Relaxed crystal structures

FeAl6Ge4S12 (I-43m), relaxed in r2SCAN+rVV10:
{"group": "I-43m", "cell": {"a": 10.16}, "sites": [["Fe", "2a", 0, 0, 0], ["Ge", "8c", 0.1222, 0.1222, 0.1222], ["Al", "12d", 0.25, 0.5, 0], ["S", "24g", 0.1339, 0.1339, 0.3697]]}

Zn2NiAl4Ge4S12 (I-42m), relaxed in r2SCAN+rVV10:
{"group": "I-42m", "cell": {"a": 10.173, "c": 10.089}, "sites": [["Ni", "2a", 0, 0, 0], ["Ge", "8i", 0.1349, 0.1349, 0.1183], ["Al", "8g", 0.2522, 0.5, 0], ["Zn", "4d", 0, 0.5, 0.25], ["S", "8i", 0.1264, 0.1264, 0.3647], ["S", "16j", 0.3663, 0.1309, 0.125]]}

Yb2GeS4 (Pnma), relaxed in r2SCAN+rVV10:
{"group": "Pnma", "cell": {"a": 13.385, "b": 7.942, "c": 6.362}, "sites": [["Yb", "4a", 0, 0, 0], ["Yb", "4c", 0.2693, 0.25, 0.9853], ["Ge", "4c", 0.0918, 0.25, 0.4118], ["S", "4c", 0.0907, 0.25, 0.7677], ["S", "4c", 0.4366, 0.25, 0.2331], ["S", "8d", 0.1689, 0.0278, 0.2554]]}

Al2GeSiS6 (Cc), relaxed in r2SCAN+rVV10:
{"group": "Cc", "cell": {"a": 7.037, "b": 11.954, "c": 11.838, "beta": 111.03}, "sites": [["Si", "4a", 0, 0.8726, 0], ["Al", "4a", 0.1485, -0.0173, 0.2879], ["Al", "4a", 0.9143, 0.7366, 0.7252], ["Ge", "4a", 0.406, 0.1028, 0.1428], ["S", "4a", 0.8882, 0.8965, 0.1427], ["S", "4a", 0.7567, 0.8094, 0.8465], ["S", "4a", 0.081, 0.0394, 0.9606], ["S", "4a", 0.2316, 0.7508, 0.0306], ["S", "4a", 0.4627, 0.9435, 0.2864], ["S", "4a", 0.2044, 0.8354, 0.7597]]}

CsCuZnAl4Ge4S12 (I-4), relaxed in r2SCAN+rVV10:
{"group": "I-4", "cell": {"a": 10.165, "c": 9.989}, "sites": [["Cs", "2a", 0, 0, 0], ["Cu", "2c", 0, 0.5, 0.25], ["Zn", "2d", 0, 0.5, 0.75], ["Al", "8g", 0.2475, 0.4973, 0.0018], ["Ge", "8g", 0.2776, 0.2855, 0.2743], ["S", "8g", 0.1191, 0.1204, 0.359], ["S", "8g", 0.3606, 0.1252, 0.1176], ["S", "8g", 0.1216, 0.3594, 0.118]]}

CsCuMgAl4Ge4S12 (I-4), relaxed in r2SCAN+rVV10:
{"group": "I-4", "cell": {"a": 10.309, "c": 9.892}, "sites": [["Cs", "2a", 0, 0, 0], ["Cu", "2c", 0, 0.5, 0.25], ["Mg", "2d", 0, 0.5, 0.75], ["Al", "8g", 0.2517, 0.4987, 0.003], ["Ge", "8g", 0.275, 0.285, 0.275], ["S", "8g", 0.1189, 0.1183, 0.3564], ["S", "8g", 0.3578, 0.1315, 0.1127], ["S", "8g", 0.1234, 0.3639, 0.1176]]}

CsCu3Ge4Si3S12 (P-43n), relaxed in r2SCAN+rVV10:
{"group": "P-43n", "cell": {"a": 9.893}, "sites": [["Cs", "2a", 0, 0, 0], ["Cu", "6c", 0.25, 0.5, 0], ["Si", "6d", 0.25, 0, 0.5], ["Ge", "8e", 0.2814, 0.2814, 0.2814], ["S", "24i", 0.1263, 0.1116, 0.3617]]}

KCu3Ge4Si3S12 (P-43n), relaxed in r2SCAN+rVV10:
{"group": "P-43n", "cell": {"a": 9.859}, "sites": [["K", "2a", 0, 0, 0], ["Cu", "6c", 0.25, 0.5, 0], ["Si", "6d", 0.25, 0, 0.5], ["Ge", "8e", 0.2832, 0.2832, 0.2832], ["S", "24i", 0.1268, 0.1123, 0.3609]]}

Cs2Ag3Cu3Ge8Si6S24 (R3), relaxed in r2SCAN+rVV10:
{"group": "R3", "cell": {"a": 14.138, "c": 17.304}, "sites": [["Cs", "3a", 0, 0, 0.0026], ["Cs", "3a", 0, 0, 0.5002], ["Cu", "9b", 0.0006, 0.25, 0.2501], ["Ag", "9b", 0.3329, 0.4171, 0.4176], ["Si", "9b", -0.0012, 0.7532, 0.2522], ["Si", "9b", 0.3351, 0.9216, 0.416], ["Ge", "3a", 0, 0, 0.2799], ["Ge", "3a", 0, 0, 0.7787], ["Ge", "9b", 0.3712, 0.1867, 0.9097], ["Ge", "9b", 0.3702, 0.1862, 0.4064], ["S", "9b", 0.9252, 0.8381, 0.1996], ["S", "9b", 0.8302, 0.6924, 0.0402], ["S", "9b", 0.9989, 0.2382, 0.8725], ["S", "9b", 0.2394, 0.2478, 0.8963], ["S", "9b", 0.9015, 0.843, 0.6959], ["S", "9b", 0.8478, 0.677, 0.543], ["S", "9b", 0.0043, 0.2451, 0.3841], ["S", "9b", 0.2244, 0.2209, 0.3745]]}

KAg3Ge4Si3S12 (P-43n), relaxed in r2SCAN+rVV10:
{"group": "P-43n", "cell": {"a": 10.064}, "sites": [["K", "2a", 0, 0, 0], ["Ag", "6c", 0.25, 0.5, 0], ["Si", "6d", 0.25, 0, 0.5], ["Ge", "8e", 0.2759, 0.2759, 0.2759], ["S", "24i", 0.1333, 0.0968, 0.3505]]}

NaAg3Ge4Si3S12 (R3c), relaxed in r2SCAN+rVV10:
{"group": "R3c", "cell": {"a": 14.228, "c": 17.543}, "sites": [["Na", "6a", 0, 0, 0.0686], ["Ag", "18b", 0.0019, 0.2522, 0.2505], ["Si", "18b", 0.001, 0.7487, 0.25], ["Ge", "6a", 0, 0, 0.2812], ["Ge", "18b", 0.3667, 0.1827, 0.908], ["S", "18b", 0.9394, 0.8432, 0.1967], ["S", "18b", 0.8272, 0.6912, 0.0397], ["S", "18b", 0.9966, 0.2227, 0.8699], ["S", "18b", 0.2378, 0.2453, 0.8947]]}

Cs2Ag3Cu3Ge8Si6S24 (P2), relaxed in r2SCAN+rVV10:
{"group": "P2", "cell": {"a": 10.078, "b": 9.998, "c": 9.913, "beta": 90.02}, "sites": [["Cs", "1a", 0, 0.0025, 0], ["Cs", "1d", 0.5, 0.5, 0.5], ["Cu", "2e", 0.251, 0.4996, -0.0009], ["Cu", "1b", 0, 0.2478, 0.5], ["Ag", "1b", 0, 0.7545, 0.5], ["Ag", "2e", 0.4995, -0.0008, 0.2522], ["Si", "2e", 0.2452, 0.0041, 0.5023], ["Si", "1c", 0.5, 0.2594, 0], ["Si", "1c", 0.5, 0.7398, 0], ["Si", "2e", 0.0019, 0.4962, 0.2451], ["Ge", "2e", 0.2766, 0.2818, 0.2774], ["Ge", "2e", 0.276, 0.7211, 0.7211], ["Ge", "2e", 0.7798, 0.7745, 0.7804], ["Ge", "2e", 0.7773, 0.2227, 0.2197], ["S", "2e", 0.1247, 0.1105, 0.3595], ["S", "2e", 0.1319, 0.9039, 0.6552], ["S", "2e", 0.3553, 0.1374, 0.0992], ["S", "2e", 0.3558, 0.8615, 0.9006], ["S", "2e", 0.1113, 0.3598, 0.1207], ["S", "2e", 0.1096, 0.6354, 0.8744], ["S", "2e", 0.6102, 0.6215, 0.8583], ["S", "2e", 0.6093, 0.379, 0.1422], ["S", "2e", 0.8546, 0.5986, 0.6341], ["S", "2e", 0.8675, 0.3879, 0.3716], ["S", "2e", 0.6397, 0.8532, 0.5973], ["S", "2e", 0.6338, 0.1517, 0.4011]]}

Cs2Ag3Cu3Ge8Si6S24 (R3), relaxed in r2SCAN+rVV10:
{"group": "R3", "cell": {"a": 14.231, "c": 17.633}, "sites": [["Cs", "3a", 0, 0, -0.0347], ["Cs", "3a", 0, 0, 0.5009], ["Cu", "9b", -0.0161, 0.2515, 0.2475], ["Ge", "9b", 0.3453, 0.4371, 0.4208], ["Si", "9b", 1.0125, 0.7632, 0.2551], ["Si", "9b", 0.3605, 0.9392, 0.413], ["Ge", "3a", 0, 0, 0.2992], ["Ge", "3a", 0, 0, 0.743], ["Ag", "9b", 0.3753, 0.1776, 0.918], ["Ge", "9b", 0.3863, 0.1946, 0.409], ["S", "9b", 0.9312, 0.8456, 0.2189], ["S", "9b", 0.8615, 0.7201, 0.0597], ["S", "9b", 1.0014, 0.2278, 0.8606], ["S", "9b", 0.2643, 0.2665, 0.8873], ["S", "9b", 0.8597, 0.8517, 0.6676], ["S", "9b", 0.8294, 0.6686, 0.5405], ["S", "9b", -0.0091, 0.2546, 0.3782], ["S", "9b", 0.2421, 0.2454, 0.3797]]}
